Relaxed point defects in V8C7 (P4332)

Each is one defect in a periodic cell, named by the atoms that it adds and removes. Nearby atoms may have rearranged, and its site needn't be the most stable one. Unless it was free, the lattice is the bulk crystal's, which may come from another functional.

One interstitial Si atom (C56SiV64), relaxed in r2SCAN with the lattice free:
121
Lattice="-8.3268 -8.3268 -0.0015 0.0015 8.3268 8.3268 -16.655 -16.655 -16.655" pbc="T T T"
C -23.989 -21.869 -13.583
C -21.888 -19.776 -13.566
C -17.696 -15.614 -13.551
V -15.676 -15.453 -13.57
C -19.782 -17.718 -13.529
V -17.864 -17.703 -13.513
C -24.005 -19.747 -11.499
V -22.089 -19.741 -11.547
C -21.889 -17.676 -11.463
V -17.671 -15.64 -11.49
C -17.74 -13.499 -11.462
V -19.825 -17.477 -11.378
C -19.819 -15.561 -11.427
V -15.599 -13.568 -11.434
V -17.723 -13.487 -9.55
C -23.915 -17.668 -9.38
C -19.79 -17.677 -9.359
V -15.786 -15.563 -9.354
C -19.781 -13.535 -9.384
C -15.625 -13.543 -9.373
V -13.536 -13.374 -9.411
C -17.711 -11.463 -9.385
V -15.665 -11.486 -9.36
C -13.521 -11.457 -9.395
V -13.505 -9.539 -9.38
V -19.609 -15.581 -9.326
C -17.697 -15.577 -9.342
V -15.567 -9.352 -7.465
C -19.744 -11.493 -7.359
C -23.945 -15.622 -7.301
C -19.781 -15.616 -7.304
C -21.866 -13.578 -7.343
V -19.953 -13.594 -7.338
V -15.451 -13.562 -7.349
C -15.621 -11.457 -7.295
V -13.557 -11.428 -7.252
V -17.643 -11.288 -7.286
C -17.664 -9.374 -7.269
C -13.544 -9.371 -7.292
V -11.482 -9.346 -7.317
V -9.347 -7.461 -7.241
V -13.562 -7.351 -7.13
V -19.737 -11.541 -5.443
C -15.648 -13.54 -5.252
V -15.63 -11.626 -5.273
C -19.772 -13.56 -5.242
V -21.858 -13.534 -5.213
C -17.673 -11.457 -5.243
C -13.531 -11.451 -5.206
V -13.366 -9.427 -5.193
C -11.454 -9.415 -5.176
V -9.542 -9.398 -5.164
C -13.574 -7.337 -5.22
V -11.427 -7.274 -5.245
C -9.365 -7.3 -5.22
V -7.342 -7.126 -5.239
V -9.403 -5.211 -5.052
V -13.59 -7.333 -3.307
V -17.473 -11.372 -3.179
C -15.558 -11.421 -3.173
V -13.673 -11.432 -3.192
V -9.352 -7.34 -3.164
Si -19.78 -11.457 -3.136
C -17.674 -9.354 -3.144
C -13.532 -9.379 -3.135
V -11.479 -9.237 -3.079
C -11.489 -7.353 -3.098
C -15.612 -7.298 -3.135
V -11.538 -5.437 -3.091
C -13.557 -5.237 -3.126
C -9.388 -5.196 -3.134
V -7.244 -5.232 -3.105
V -15.578 -9.32 -2.963
V -9.373 -5.18 -1.217
V -17.703 -9.38 -1.059
C -11.46 -9.38 -1.065
C -15.574 -9.336 -1.051
V -5.186 -5.041 -1.104
C -5.169 -3.129 -1.093
V -5.157 -1.218 -1.075
V -11.284 -7.28 -0.997
C -9.371 -7.263 -1.019
V -7.458 -7.242 -1.03
C -11.454 -5.238 -1.027
C -7.284 -5.219 -1.049
V -7.309 -3.157 -1.024
C -9.35 -3.138 -1.028
V -11.369 -3.173 -0.827
V -7.233 -1.022 0.861
C -15.615 -7.292 1.029
C -11.454 -7.289 1.025
V -11.623 -5.267 1.016
C -13.537 -5.246 0.998
V -7.123 -5.237 0.972
C -7.295 -3.129 1.034
V -5.238 -3.102 1.048
C -5.213 -1.04 1.023
V -3.156 -1.027 0.983
C -11.418 -3.167 1.088
V -9.317 -2.957 1.068
C -9.333 -1.045 1.072
V -1.022 0.867 1.08
V -5.232 0.983 1.196
V -11.428 -3.186 2.973
V -13.509 -5.186 3.135
C -11.447 -5.2 3.115
V -7.329 -3.302 3.056
C -9.375 -3.129 3.114
V -5.044 -1.078 3.111
C -5.243 1.004 3.109
V -3.098 1.081 3.091
V -1.097 3.139 3.281
V -5.264 1.021 5.023
V -9.234 -3.073 5.167
C -9.376 -1.059 5.186
C -7.286 1.03 5.192
V -3.183 2.979 5.218
C -5.197 3.121 5.199
V -7.277 -0.992 5.362
V -9.396 -1.073 7.248
V -3.07 5.173 7.412
